Relaxed structures: amorphous SiO2/HfO2 with an oxide layer of 75% Dy and 25% Ho

Each slab has the added oxide between SiO2 below and HfO2 above. Learned potentials melted, quenched and relaxed it. DFT then relaxed only its middle, for up to 12 steps.

A slab (Dy6Hf24Ho2O108Si24), relaxed in r2SCAN:
164
Lattice="10.5 0 0 0 10.5 0 0 0 29" pbc="T T F"
O 7.79 6.24 5.138
O 10.41 6.859 5.128
O 4.939 6.402 5.19
O 6.233 4.165 5.363
O 9.533 4.225 5.468
O 2.525 7.428 5.513
O 0.733 9.463 5.499
O 2.498 0.951 5.678
Si 6.339 5.727 5.693
Si 9.263 5.832 5.721
O 10.414 1.648 5.785
O 7.831 2.153 5.76
Si 0.988 7.881 5.848
O 5.089 1.95 5.922
Si 1.001 0.464 6.126
Si 6.422 2.822 6.231
Si 9.294 2.764 6.194
Si 3.802 6.824 6.305
Si 3.625 1.691 6.59
O 2.949 3.075 7.076
O 3.467 5.588 7.338
O 6.349 5.993 7.3
O 9.305 6.053 7.345
O 4.55 7.909 7.27
O 0.857 7.606 7.451
O 0.977 0.293 7.732
O 1.061 4.887 7.688
O 3.947 0.714 7.823
O 9.174 3.035 7.817
O 6.599 3.22 7.817
O 7.126 8.416 7.775
Si 2.572 4.368 7.951
Si 5.906 7.375 8.005
Si 0.24 6.236 8.081
O 9.079 9.995 8.463
O 6.504 0.295 8.568
Si 7.905 3.385 8.795
Si 7.565 9.588 8.794
Si 0.09 10.325 9.02
Si 4.969 0.541 9.06
O 2.785 4.341 9.557
O 8.277 4.775 9.55
O 10.373 6.434 9.634
O 5.584 7.174 9.611
O 0.93 9.18 9.799
O 4.625 9.669 9.908
O 4.996 1.825 10.028
O 7.582 2.376 10.053
O 10.353 0.976 10.156
O 7.243 9.031 10.304
O 0.219 4.111 10.503
Si 9.555 5.279 10.467
Si 5.655 8.588 10.498
O 2.041 2.149 10.665
Si 1.796 3.75 10.698
Si 6.26 2.201 11.024
Si 0.866 1.273 11.383
Si 0.795 8.953 11.44
O 5.978 3.565 11.803
O 8.947 5.813 11.845
O 9.743 9.078 11.766
Dy 5.587 5.654 11.927
O 6.392 0.866 11.993
O 1.581 7.728 12.046
O 5.603 8.109 11.986
O 1.446 10.415 12.094
O 2.189 4.22 12.216
O 0.295 2.251 12.549
Dy 8.127 8.134 12.652
O 4.027 6.462 13.098
Si 1.241 3.34 13.348
O 6.855 6.388 13.448
Si 5.973 0.312 13.49
O 4.457 10.203 13.646
Dy 1.909 6.351 13.687
O 0.381 4.589 13.885
O 6.814 9.467 13.91
Hf 4.86 8.023 14.036
Dy 8.626 5.099 14.057
O 2.272 2.429 14.198
O 9.547 7.435 14.214
O 6.19 1.628 14.415
Ho 2.428 0.145 14.634
O 8.805 2.804 14.628
O 2.938 8.293 14.8
Si 7.26 2.549 15.213
O 6.749 4.089 15.239
O 3.017 5.274 15.374
O 5.214 7.08 15.807
O 0.539 0.538 16
Dy 3.177 3.309 16.116
Hf 9.606 7.503 16.143
O 8.331 6.04 16.178
O 3.535 0.924 16.255
Hf 9.858 2.163 16.348
O 0.878 3.39 16.329
O 0.738 6.458 16.36
O 7.698 1.677 16.51
Hf 6.383 5.714 16.739
Dy 3.07 6.992 16.7
O 9.351 9.136 17.291
O 5.448 4.164 17.59
O 9.291 3.82 17.72
O 2.23 9.075 17.671
Hf 0.597 4.843 17.85
O 5.528 9.638 17.841
O 2.474 4.163 18.019
Hf 0.503 10.225 18.049
Hf 3.765 0.125 18.088
Ho 7.581 10.499 18.109
O 9.64 1.24 18.307
O 6.605 6.831 18.325
O 1.9 1.131 18.639
O 3.876 7.163 18.752
O 4.302 1.846 18.938
O 1.09 6.502 18.912
O 7.216 1.809 19.254
Hf 5.737 3.277 19.378
Hf 5.662 8.21 19.392
Hf 2.472 2.866 19.538
Hf 8.929 2.89 19.483
Hf 2.186 7.976 19.571
O 0.488 3.745 19.746
O 0.646 9.381 19.85
O 7.489 4.233 19.941
O 3.87 9.45 19.929
O 7.251 9.372 19.898
O 4.002 4.112 20.065
O 2.208 2.915 21.593
O 5.705 2.914 21.593
O 9.206 2.914 21.594
O 2.204 8.165 21.594
O 5.707 8.165 21.596
O 9.206 8.165 21.596
O 2.208 0.19 21.789
O 5.709 0.189 21.789
O 9.206 0.189 21.794
O 2.21 5.44 21.786
O 5.706 5.439 21.79
O 9.207 5.438 21.793
Hf 0.458 4.326 22.077
Hf 3.957 4.325 22.078
Hf 7.456 4.326 22.078
Hf 0.457 9.575 22.081
Hf 3.957 9.577 22.078
Hf 7.457 9.575 22.083
Hf 2.208 1.662 23.176
Hf 5.708 1.66 23.176
Hf 9.207 1.661 23.178
Hf 2.209 6.91 23.176
Hf 5.707 6.91 23.179
Hf 9.208 6.91 23.179
O 0.458 2.952 23.547
O 3.957 2.954 23.549
O 7.453 2.953 23.548
O 3.953 8.204 23.548
O 0.458 0.513 23.603
O 3.958 0.513 23.603
O 7.456 0.513 23.607
O 0.46 5.761 23.602
O 3.958 5.763 23.605
O 7.455 5.764 23.603
O 0.457 8.2 23.551
O 7.456 8.203 23.554

A slab (Dy6Hf24Ho2O108Si24), relaxed in r2SCAN:
164
Lattice="10.5 0 0 0 10.5 0 0 0 29" pbc="T T F"
O 8.519 3.264 5.224
O 7.074 5.351 5.154
O 4.987 6.878 5.314
O 9.658 9.838 5.345
O 0.181 1.954 5.493
O 0.359 4.674 5.505
O 10.15 7.222 5.516
O 5.812 2.971 5.592
O 3.707 4.437 5.628
O 2.232 6.563 5.583
O 7.643 7.976 5.594
Si 7.146 3.866 5.822
Si 6.57 6.749 5.804
Si 9.993 3.36 5.916
Si 3.713 6.039 5.976
Si 9.18 8.419 6.021
Si 0.029 0.477 6.144
Si 0.732 6.16 6.085
O 3.584 1.677 6.237
Si 4.358 3.107 6.325
O 1.559 10.446 6.353
Si 2.772 0.63 7.195
O 7.267 3.893 7.447
O 6.54 6.491 7.392
O 9.819 3.483 7.527
O 9.779 0.637 7.589
O 3.912 6.239 7.58
O 9.44 8.628 7.64
O 0.684 6.24 7.715
O 3.672 9.899 7.797
O 4.418 3.445 7.896
O 2.139 1.494 8.423
Si 8.556 4.02 8.402
Si 5.299 6.483 8.404
O 8.817 5.601 8.725
Si 9.726 9.904 8.665
Si 10.413 5.892 9.082
O 4.774 7.888 9.151
Si 4.17 9.429 9.283
Si 4.652 3.94 9.427
O 5.595 5.276 9.425
O 0.645 9.904 9.405
Si 1.671 0.615 9.729
O 8.857 3.092 9.743
O 0.562 4.508 9.683
O 8.571 9.98 9.777
O 5.442 10.076 10.047
O 0.052 7.053 10.181
O 2.95 10.175 10.204
O 5.38 2.803 10.327
Si 10.412 3.175 10.342
O 3.342 4.426 10.293
O 0.881 1.865 10.451
Si 8.61 9.951 11.425
Si 10.353 7.494 11.747
Si 5.553 10.085 11.665
Si 5.341 2.52 11.944
O 10.172 3.598 11.899
Si 3.374 4.839 11.876
O 9.013 8.423 11.857
O 9.458 0.671 11.985
O 7.111 10.153 12.043
O 4.877 0.981 12.159
O 4.062 6.27 12.177
O 1.06 8.288 12.382
O 4.935 8.77 12.395
O 4.322 3.678 12.573
O 1.915 4.792 12.554
O 10.089 6.122 12.634
O 6.726 2.845 12.711
Si 0.341 4.716 12.945
Dy 8.777 2.29 13.188
Si 4.581 7.416 13.246
O 5.771 6.755 14.147
O 10.396 3.973 14.292
O 3.408 7.741 14.313
Ho 1.452 8.69 14.411
O 1.734 0.283 14.614
Dy 5.86 3.97 14.642
O 4.759 2.013 14.713
O 8.589 0.961 14.782
O 7.786 4.931 15.264
O 1.317 6.044 15.454
Dy 7.471 7.044 15.524
Hf 3.213 1.237 15.61
Dy 6.461 0.69 15.654
Dy 10.415 1.024 15.891
O 1.632 2.631 15.938
O 4.446 10.158 15.941
Ho 3.301 6.355 16.069
O 6.834 2.753 16.167
O 4.511 4.635 16.181
O 0.257 9.113 16.192
Hf 0.624 4.311 16.314
O 7.306 9.124 16.367
O 9.599 2.978 16.742
Hf 7.909 4.072 17.205
O 6.917 6.161 17.373
O 3.625 1.974 17.503
O 9.699 5.402 17.554
O 2.396 4.942 17.77
O 2.29 10.323 17.79
O 9.549 0.309 17.873
O 6.255 0.581 17.941
O 3.634 7.387 17.948
Hf 4.152 3.808 18.031
Dy 4.446 9.441 17.978
Hf 0.544 9.313 18.146
Hf 7.704 9.511 18.3
O 6.123 3.913 18.467
O 9.183 8.229 18.687
O 1.07 7.594 18.983
O 6.238 8.281 18.971
O 1.013 2.475 19.093
O 8.161 2.758 19.09
Hf 6.199 6.293 19.222
Hf 2.652 1.284 19.329
Hf 2.513 6.283 19.336
Hf 9.774 6.381 19.285
Hf 9.781 1.629 19.433
Hf 6.3 1.917 19.469
O 4.311 2.609 19.73
O 4.368 5.418 19.734
O 7.949 5.579 19.843
O 0.797 0.022 19.887
O 7.863 0.284 19.922
O 0.846 5.269 19.928
O 4.212 10.469 19.868
O 2.625 1.302 21.501
O 6.13 1.299 21.501
O 9.628 1.302 21.504
O 6.129 6.55 21.498
O 2.624 6.553 21.503
O 9.63 6.551 21.498
O 2.628 4.024 21.698
O 6.128 4.022 21.691
O 9.629 4.022 21.7
O 2.627 9.275 21.7
O 6.129 9.271 21.694
O 9.627 9.274 21.695
Hf 0.879 5.139 21.986
Hf 4.378 5.138 21.982
Hf 7.879 5.137 21.981
Hf 0.876 10.389 21.987
Hf 4.379 10.387 21.983
Hf 7.878 10.389 21.985
Hf 2.628 2.551 23.087
Hf 6.128 2.552 23.084
Hf 9.627 2.551 23.09
Hf 2.627 7.801 23.088
Hf 6.129 7.8 23.084
Hf 9.627 7.8 23.084
O 0.878 1.257 23.461
O 4.377 1.255 23.456
O 7.878 1.256 23.46
O 0.878 3.699 23.514
O 4.379 3.697 23.509
O 7.874 3.699 23.511
O 0.876 6.506 23.461
O 4.38 6.504 23.456
O 7.879 6.506 23.454
O 0.875 8.949 23.512
O 4.379 8.946 23.51
O 7.877 8.948 23.511

A slab (Dy6Hf24Ho2O108Si24), relaxed in r2SCAN:
164
Lattice="10.5 0 0 0 10.5 0 0 0 29" pbc="T T F"
O 1.726 0.815 5.295
O 8.563 4.352 5.348
O 8.873 7.211 5.428
O 9.904 9.843 5.416
O 4.494 1.259 5.493
O 7.326 1.817 5.619
O 9.898 2.016 5.653
O 2.766 3.223 5.676
O 5.592 3.574 5.9
Si 0.227 0.651 5.957
Si 2.967 1.622 5.987
Si 8.563 2.838 6.034
Si 8.208 5.837 6.004
O 6.58 5.995 5.957
Si 5.797 2.002 6.161
O 1.761 5.754 6.181
Si 9.53 8.482 6.243
Si 2.728 4.519 6.629
Si 5.654 4.928 6.765
O 0.451 7.987 6.797
O 4.114 5.325 6.891
Si 1.43 6.865 7.332
O 8.553 8.902 7.457
O 0.432 0.506 7.572
O 2.876 1.287 7.581
O 8.455 3.114 7.648
O 8.64 5.703 7.575
O 5.712 1.647 7.732
O 2.188 3.916 8.045
O 2.737 7.598 7.962
O 6.353 4.644 8.212
Si 7.969 4.474 8.422
Si 1.719 0.686 8.556
O 0.811 6.047 8.584
O 6.681 10.021 8.875
Si 8.082 9.222 8.954
Si 6.29 1.088 9.12
O 2.418 9.889 9.137
Si 1.396 4.7 9.278
Si 2.809 8.367 9.381
O 7.705 1.778 9.608
O 8.076 7.792 9.746
O 1.379 1.656 9.776
O 9.139 10.126 9.809
O 0.129 3.9 9.9
O 8.234 4.527 9.986
O 4.26 8.147 10.015
O 1.672 7.918 10.449
O 5.366 1.324 10.472
Si 8.617 0.903 10.615
O 2.133 5.351 10.616
Si 9.543 4.6 10.94
O 10.197 6.111 11.161
Si 1.005 1.558 11.341
Si 1.274 6.602 11.286
Si 7.848 7.489 11.337
O 9.819 1.586 11.431
Si 4.771 7.739 11.517
O 6.363 8.245 11.513
O 7.519 0.631 11.836
O 4.717 6.165 11.792
O 1.525 0.247 12.014
Si 6.04 1.478 11.963
O 7.75 6.027 12.006
O 1.467 2.9 12.107
O 9.37 4.054 12.442
O 8.781 8.271 12.401
O 6.478 2.897 12.562
O 4.072 8.599 12.656
O 1.212 7.177 12.801
O 5.383 0.54 13.12
Dy 5.998 5.219 13.118
Dy 2.095 9.185 13.264
Ho 8.594 2.196 13.537
Dy 7.033 9.206 13.465
Si 1.385 3.397 13.645
Ho 9.746 6.309 13.61
O 1.28 4.97 13.95
O 6.429 7.154 14.286
O 8.352 0.155 14.381
O 0.129 2.585 14.424
O 2.68 2.939 14.483
Si 4.828 0.399 14.71
O 3.291 10.481 14.702
O 0.685 9.961 14.83
O 4.979 4.638 15.032
O 5.712 9.639 15.249
O 7.942 3.348 15.288
O 9.305 7.81 15.263
O 5.111 1.755 15.487
Dy 1.727 1.21 15.641
Dy 2.775 4.958 15.677
O 9.849 5.287 15.727
Hf 9.52 9.763 15.782
Hf 5.579 7.707 15.993
Hf 6.095 3.355 16.116
O 3.768 7.01 16.098
Hf 9.886 3.407 16.386
O 9.632 1.245 16.524
O 1.418 3.277 16.879
Hf 10.156 6.874 17.026
O 1.585 6.374 17.163
O 6.678 6.81 17.301
O 10.41 8.869 17.506
O 6.78 2.109 17.623
O 7.68 9.85 17.623
O 1.604 0.607 17.657
O 5.626 4.309 17.826
O 4.745 8.813 17.968
Hf 3.12 7.437 18.132
Hf 8.494 1.164 18.235
O 9.376 3.134 18.284
O 9.328 6.091 18.551
O 3.972 2.432 18.721
Hf 2.053 2.431 18.786
Hf 6.178 5.971 19.039
O 4.22 6.203 19.042
Hf 6.326 9.429 19.032
Hf 0.79 9.878 19.159
Hf 5.817 2.723 19.269
O 9.665 0.395 19.539
O 1.921 8.167 19.547
O 6.821 0.849 19.749
O 1.495 4.109 19.726
O 6.968 7.761 19.806
O 7.121 4.29 19.852
Dy 9.848 4.613 19.898
O 1.963 0.817 19.952
O 0.506 2.539 21.456
O 5.756 2.54 21.462
O 0.504 6.041 21.458
O 5.754 6.042 21.463
O 0.504 9.539 21.457
O 5.753 9.54 21.463
O 3.035 2.54 21.656
O 8.283 2.541 21.66
O 3.033 6.04 21.657
O 8.281 6.043 21.66
O 3.032 9.541 21.657
O 8.281 9.541 21.66
Hf 1.921 0.791 21.94
Hf 7.17 0.792 21.948
Hf 1.922 4.289 21.941
Hf 7.171 4.291 21.947
Hf 1.92 7.79 21.941
Hf 7.168 7.792 21.95
Hf 4.507 2.539 23.047
Hf 9.759 2.54 23.044
Hf 4.504 6.039 23.047
Hf 9.757 6.041 23.044
Hf 4.504 9.54 23.047
Hf 9.757 9.54 23.044
O 0.552 0.791 23.412
O 5.801 0.79 23.42
O 0.553 4.288 23.412
O 5.801 4.29 23.417
O 0.552 7.791 23.415
O 5.8 7.79 23.422
O 3.359 0.791 23.47
O 8.612 0.791 23.473
O 3.36 4.29 23.471
O 8.613 4.293 23.472
O 3.359 7.79 23.469
O 8.612 7.792 23.473

A slab (Dy6Hf24Ho2O108Si24), relaxed in r2SCAN:
164
Lattice="10.5 0 0 0 10.5 0 0 0 29" pbc="T T F"
O 9.453 1.031 5.191
O 2.692 1.472 5.203
O 0.976 9.902 5.183
O 3.265 4.152 5.426
O 4.354 6.725 5.449
O 9.105 8.671 5.39
O 3.424 9.337 5.376
O 8.498 3.562 5.572
Si 9.963 10.041 5.702
O 0.69 3.065 5.821
Si 2.359 10.477 5.798
O 5.934 4.643 5.861
O 8.193 6.123 5.916
Si 9.647 2.476 5.986
Si 2.338 2.895 5.953
Si 4.397 5.188 6.064
Si 4.208 8.184 6.196
Si 7.524 4.675 6.301
Si 8.807 7.499 6.523
O 5.645 8.907 6.474
O 9.979 10.101 7.324
O 2.252 0.192 7.43
O 10.143 7.243 7.386
O 9.347 2.107 7.549
O 2.799 2.696 7.51
O 3.351 7.867 7.549
O 3.961 5.355 7.632
O 7.769 8.031 7.63
O 7.481 0.161 7.676
Si 6.704 9.219 7.66
O 7.533 4.379 7.887
Si 9.003 0.622 8.106
Si 2.952 1.328 8.375
Si 3.072 6.487 8.384
O 1.5 6.109 8.518
O 4.458 0.77 8.638
Si 0.13 6.895 8.86
O 5.84 8.96 9.029
O 6.297 2.616 9.392
Si 7.054 4.06 9.375
O 0.302 8.304 9.636
O 9.351 0.218 9.662
O 2.21 1.399 9.748
O 9.72 5.87 9.706
O 3.76 6.554 9.841
Si 5.167 1.589 9.947
O 6.19 5.351 9.925
O 0.558 3.55 10.437
O 8.318 3.779 10.361
Si 5.112 9.284 10.43
Si 10.102 9.5 10.5
O 3.504 9.444 10.602
Si 9.837 4.547 10.664
Si 5.1 6.296 10.686
O 5.685 0.303 10.834
O 4.284 2.697 10.893
O 5.464 7.825 11.267
O 0.876 10.153 11.311
Dy 1.901 2.317 11.544
O 8.953 8.842 11.463
Si 2.393 9.686 11.818
O 4.658 5.419 11.994
Si 4.57 3.734 12.225
O 9.641 4.775 12.242
O 2.445 8.309 12.632
O 2.821 0.508 12.697
Dy 8.149 3.332 12.732
O 5.996 3.339 12.792
O 3.173 3.568 12.996
Si 9.001 8.199 12.975
O 8.336 6.821 13.384
O 0.013 8.31 13.434
O 5.387 9.568 13.626
Dy 4.212 7.543 13.653
O 9.389 1.84 13.9
O 8.078 9.27 13.936
Si 6.565 8.928 14.545
Dy 3.962 0.519 14.659
O 8.7 4.114 14.716
O 2.699 6.399 14.663
Hf 1.371 8.043 14.825
O 6.171 7.385 14.868
Si 9.823 2.982 15.02
O 3.09 9.123 15.046
O 0.873 3.366 15.209
Ho 2.858 4.324 15.275
O 4.308 2.691 15.352
Dy 8.472 6.156 15.468
Dy 8.841 0.237 15.688
O 0.283 9.708 15.688
O 0.032 6.837 15.893
O 6.669 9.857 15.873
O 9.521 2.206 16.416
O 4.359 0.783 17.145
Ho 5.568 2.938 17.082
O 4.418 4.949 17.076
O 7.088 4.767 17.209
O 7.604 7.484 17.218
O 7.023 1.238 17.416
O 1.861 4.649 17.399
O 9.812 4.738 17.374
O 2.018 8.057 17.379
O 1.663 1.23 17.46
O 4.894 8.181 17.519
Hf 0.791 9.806 17.61
Hf 0.561 3.021 17.653
Hf 5.794 6.362 17.706
Hf 5.762 10.014 17.757
O 9.477 0.134 17.913
Hf 0.498 6.41 17.853
O 10.173 8.266 18.298
O 4.265 2.887 18.84
Hf 3.155 1.152 18.903
Hf 8.363 4.56 18.878
Hf 3.227 4.654 18.934
Hf 8.245 1.289 18.991
O 9.585 2.82 19.037
Hf 8.383 7.923 18.996
Hf 3.316 8.134 18.966
O 4.382 6.351 19.214
O 9.514 6.215 19.312
O 7.198 9.795 19.32
O 4.363 9.951 19.288
O 1.785 2.941 19.399
O 7.053 2.963 19.424
O 6.986 6.317 19.416
O 1.866 6.371 19.419
O 1.854 9.881 19.403
O 2.968 1.121 21.076
O 8.219 1.121 21.077
O 2.968 4.615 21.074
O 8.217 4.617 21.079
O 2.966 8.12 21.071
O 8.216 8.119 21.076
O 0.44 1.124 21.272
O 5.69 1.116 21.265
O 0.438 4.619 21.27
O 5.689 4.613 21.27
O 0.438 8.12 21.272
O 5.688 8.115 21.268
Hf 1.558 2.872 21.56
Hf 6.808 2.865 21.558
Hf 1.552 6.369 21.555
Hf 6.803 6.365 21.559
Hf 1.554 9.871 21.558
Hf 6.805 9.867 21.558
Hf 4.222 1.115 22.659
Hf 9.471 1.12 22.663
Hf 4.219 4.613 22.66
Hf 9.47 4.618 22.663
Hf 4.217 8.114 22.657
Hf 9.467 8.118 22.662
O 2.927 2.869 23.035
O 8.176 2.869 23.035
O 2.923 6.37 23.027
O 8.172 6.372 23.034
O 2.924 9.866 23.031
O 8.174 9.869 23.034
O 0.119 2.872 23.088
O 5.369 2.862 23.084
O 0.115 6.368 23.084
O 5.364 6.363 23.083
O 0.115 9.87 23.083
O 5.366 9.865 23.081

A slab (Dy6Hf24Ho2O108Si24), relaxed in r2SCAN:
164
Lattice="10.5 0 0 0 10.5 0 0 0 29" pbc="T T F"
O 9.097 1.572 5.132
O 8.231 4.339 5.22
O 7.171 6.848 5.222
O 8.261 9.441 5.277
O 0.413 10.182 5.521
Si 9.341 0.075 5.783
Si 8.939 3.014 5.924
O 5.529 4.785 5.892
Si 7.1 5.345 5.902
Si 7.196 8.347 5.91
O 5.653 8.899 5.927
O 3.192 10.084 5.873
O 5.599 0.946 6.106
O 2.897 3.779 6.345
O 10.487 3.394 6.434
Si 4.717 10.113 6.493
Si 1.708 10.411 6.505
O 1.726 1.472 6.943
O 7.702 2.66 6.947
Si 1.526 3.075 7.009
Si 4.393 4.19 6.951
Si 6.295 1.896 7.244
O 9.164 0.213 7.4
O 7.702 8.119 7.439
O 7.541 5.536 7.462
O 5.116 2.912 7.646
O 1.435 9.415 7.761
O 3.398 7.692 8.064
O 4.487 10.1 8.102
O 4.138 5.215 8.183
O 6.744 0.899 8.436
Si 7.386 6.855 8.406
O 1.603 3.578 8.542
Si 8.28 0.438 8.721
Si 2.274 8.576 8.848
Si 4.293 6.611 8.903
O 5.848 6.997 8.905
O 8.816 1.736 9.584
O 1.266 7.63 9.666
O 8.391 9.707 9.723
Si 4.652 9.968 9.721
O 8.062 7.204 9.821
O 3.122 9.393 10.037
Si 1.986 3.697 10.11
O 5.919 9.1 10.208
O 1.266 5.101 10.38
O 3.559 6.552 10.357
O 3.568 3.779 10.524
Si 7.482 8.619 10.478
Si 1.93 6.513 10.659
O 4.595 0.69 10.813
O 1.29 2.52 10.948
Si 8.423 2.08 11.132
O 8.088 3.623 11.437
O 7.102 1.196 11.519
O 5.876 4.923 11.666
Si 4.452 4.133 11.881
Si 5.599 1.243 12.028
O 9.618 1.569 12.065
O 7.673 8.552 12.051
O 1.621 6.783 12.163
Si 0.528 2.317 12.39
O 4.976 2.66 12.414
Si 7.312 4.656 12.462
O 8.196 6.016 12.471
Ho 2.998 10.362 12.764
O 1.407 1.179 13.149
O 3.611 4.748 13.062
Si 8.389 7.496 13.077
O 9.954 7.912 13.101
O 5.259 0.339 13.325
O 0.298 3.615 13.266
Si 0.982 7.521 13.419
O 2.02 8.743 13.621
O 7.143 4.151 13.993
O 7.708 7.656 14.511
O 1.138 6.637 14.756
O 3.195 0.212 14.863
Dy 4.135 4.333 15.116
Ho 0.681 4.51 15.155
O 2.368 3.197 15.424
Hf 4.945 0.753 15.457
Dy 1.287 1.196 15.452
O 3.97 6.317 15.867
Dy 2.399 8.109 15.911
O 5.502 2.637 15.95
Dy 7.971 3.862 16.033
O 0.921 9.672 16.047
O 10.006 2.722 16.063
O 5.645 9.556 16.07
O 9.408 5.443 16.23
Hf 7.515 8.608 16.22
O 8.532 10.155 16.355
O 3.969 0.898 17.409
O 8.828 7.782 17.636
O 6.444 4.454 17.681
O 1.233 1.159 17.776
O 3.819 4.248 17.804
O 1.067 4.557 17.797
O 1.022 7.616 17.795
O 3.597 8.231 17.802
Dy 10.184 9.738 17.824
Dy 4.812 6.258 17.869
O 6.305 8.031 17.898
O 6.327 0.884 18.02
Hf 5.056 2.658 18.114
Hf 10.458 2.745 18.078
Hf 10.087 6.11 18.088
Hf 4.981 9.709 18.242
O 8.982 4.076 18.405
O 9.171 1.367 18.621
Hf 2.413 4.461 19.376
Hf 2.241 7.935 19.422
Hf 7.586 0.743 19.532
Hf 2.346 0.924 19.463
Hf 7.408 4.61 19.499
O 3.398 6.223 19.528
Hf 7.614 7.899 19.475
O 3.587 2.543 19.581
O 8.733 6.22 19.64
O 8.68 9.555 19.607
O 3.535 9.827 19.665
O 6.417 2.75 19.826
O 1.002 9.686 19.828
O 0.999 2.752 19.898
O 0.915 6.154 19.905
O 6.186 6.199 19.893
O 6.171 9.62 19.939
O 2.11 0.936 21.566
O 7.362 0.944 21.573
O 2.112 4.44 21.567
O 7.362 4.434 21.573
O 2.111 7.938 21.571
O 7.361 7.938 21.572
O 4.834 0.94 21.762
O 10.083 0.938 21.762
O 4.834 4.437 21.766
O 10.084 4.44 21.764
O 4.835 7.938 21.767
O 10.083 7.939 21.765
Hf 0.698 2.689 22.048
Hf 5.952 2.688 22.058
Hf 0.7 6.189 22.054
Hf 5.949 6.187 22.056
Hf 0.699 9.689 22.052
Hf 5.949 9.69 22.053
Hf 3.362 0.937 23.151
Hf 8.615 0.938 23.156
Hf 3.362 4.436 23.154
Hf 8.614 4.437 23.157
Hf 3.363 7.937 23.155
Hf 8.613 7.938 23.156
O 2.068 2.689 23.521
O 7.319 2.691 23.536
O 2.068 6.189 23.529
O 7.319 6.19 23.529
O 2.068 9.692 23.526
O 7.319 9.692 23.526
O 4.51 2.686 23.58
O 9.762 2.687 23.577
O 4.51 6.187 23.58
O 9.761 6.188 23.58
O 4.509 9.688 23.577
O 9.761 9.688 23.58

A slab (Dy6Hf24Ho2O108Si24), relaxed in r2SCAN:
164
Lattice="10.5 0 0 0 10.5 0 0 0 29" pbc="T T F"
O 8.393 4.509 5.098
O 8.244 7.063 5.088
O 7.973 9.884 5.172
O 0.347 5.81 5.309
O 7.394 2.097 5.44
O 5.726 4.216 5.573
O 3.001 4.612 5.602
Si 9.213 5.822 5.624
O 9.852 1.128 5.776
Si 8.248 0.815 5.948
Si 7.237 3.66 5.876
Si 8.273 8.459 5.929
O 0.649 3.451 6.019
Si 1.443 4.853 6.112
O 4.195 2.248 6.209
Si 4.308 3.884 6.296
O 9.821 8.393 6.366
Si 0.405 1.994 6.656
O 1.873 1.411 6.907
O 1.326 9.439 7.176
Si 3.43 1.327 7.296
O 9.158 5.789 7.251
O 7.431 8.527 7.344
O 3.8 10.243 7.401
O 7.784 0.582 7.502
O 7.485 3.846 7.489
O 1.698 5.361 7.643
Si 0.031 8.687 7.769
O 4.382 4.26 7.9
O 3.086 7.684 7.963
Si 2.68 9.255 8.024
O 10.147 2.132 8.052
Si 8.338 4.94 8.347
Si 7.905 9.722 8.383
Si 1.965 6.646 8.582
O 0.535 7.417 8.639
O 9.495 9.501 8.713
O 3.798 1.893 8.768
Si 4.229 3.382 9.245
O 7.467 5.971 9.225
O 9.234 4.103 9.416
O 2.37 9.777 9.54
Si 9.948 2.654 9.572
O 6.957 9.842 9.645
O 2.424 6.193 10.018
O 0.94 2.788 10.128
O 5.596 3.567 10.121
O 3.092 3.848 10.277
O 9.222 1.714 10.701
Si 7.466 6.579 10.733
O 6.192 7.607 10.79
Si 6.136 9.222 10.886
O 4.627 9.806 10.913
Si 3.041 10.184 10.983
O 8.825 7.22 11.226
O 2.881 1.291 11.321
Si 2.785 5.234 11.335
Si 1.81 2.545 11.453
Si 5.598 4.345 11.546
O 6.971 5.262 11.691
O 4.378 5.366 11.798
Ho 0.179 8.203 11.842
O 2.279 9.256 12.054
Si 9.642 1.22 12.24
O 6.92 9.693 12.216
O 2.063 3.961 12.299
O 2.029 6.365 12.338
O 9.837 10.123 12.367
O 0.717 1.813 12.536
O 5.76 3.236 12.726
O 9.906 4.858 12.887
O 8.691 1.922 13.362
Dy 8.073 4.422 13.601
Si 6.405 9.765 13.739
Hf 1.013 5.308 13.875
O 0.48 7.577 13.878
Dy 2.971 8.01 13.857
O 5.99 0.832 13.981
Si 5.252 2.314 14.018
O 5.206 8.699 13.964
O 3.7 2.151 14.223
Dy 1.755 1.4 14.63
O 2.799 5.894 14.816
O 8.134 6.376 14.77
O 7.574 9.513 14.872
O 1.181 3.495 14.984
O 2.313 9.822 14.972
O 6.125 2.984 15.201
Dy 9.425 8.065 15.324
Ho 7.858 1.549 15.438
O 8.672 3.741 15.681
O 0.3 5.737 15.934
Dy 5.853 7.571 15.853
O 6.089 5.474 16.122
O 3.6 7.856 16.09
O 10.051 1.586 16.299
Hf 0.096 3.664 16.626
Hf 8.064 5.466 16.674
O 0.243 9.284 16.74
Hf 2.373 6.035 16.75
Hf 2.34 9.291 16.927
O 8.121 7.42 17.212
O 2.021 0.919 17.268
O 6.583 1.349 17.256
Dy 5.479 3.639 17.363
O 1.679 4.32 17.79
Hf 10.159 0.312 17.899
O 5.577 8.231 17.851
O 3.921 5.479 18.047
O 2.039 7.569 17.972
O 9.491 4.633 18.081
O 7.045 4.763 18.29
O 8.51 9.833 18.453
O 3.915 2.699 18.68
O 8.939 1.922 18.821
O 3.481 9.654 18.771
Hf 7.16 0.82 19.045
Hf 7.228 8 18.996
Hf 2.795 1.08 19.095
Hf 4.035 7.568 19.18
O 0.921 10.454 19.406
Hf 8.32 3.768 19.455
Hf 2.854 4.31 19.503
O 6.495 2.686 19.603
O 5.765 6.655 19.701
O 1.686 2.601 19.935
O 6.424 9.609 19.995
O 2.6 6.338 20.149
O 7.951 7.042 20.673
O 10.247 8.044 20.897
O 9.628 4.003 21.023
O 4.496 4.435 21.208
O 7.127 1.054 21.317
O 9.834 1.158 21.345
O 7.025 4.501 21.326
O 4.564 7.905 21.332
Hf 0.421 9.965 21.282
O 4.514 1.056 21.368
Hf 1.073 6.524 21.533
O 1.742 4.528 21.551
Hf 6.004 2.782 21.703
Hf 6.11 6.315 21.733
Hf 0.672 2.726 21.81
O 1.814 0.869 21.875
Hf 5.911 9.995 22.046
O 1.836 8.473 22.081
Hf 8.685 7.737 22.405
O 6.71 8.263 22.535
Hf 8.596 4.429 22.729
O 9.989 6.161 22.741
O 9.424 9.636 22.844
Hf 8.464 1.115 22.882
Hf 3.29 4.531 22.853
Hf 3.389 1.251 23.014
Hf 3.53 7.878 22.99
O 4.637 2.852 23.244
O 7.358 2.868 23.212
O 7.559 6.103 23.231
O 4.715 6.143 23.253
O 2.261 6.286 23.294
O 9.833 2.785 23.363
O 2.159 2.861 23.416
O 4.091 9.832 23.439
O 6.848 0.172 23.621
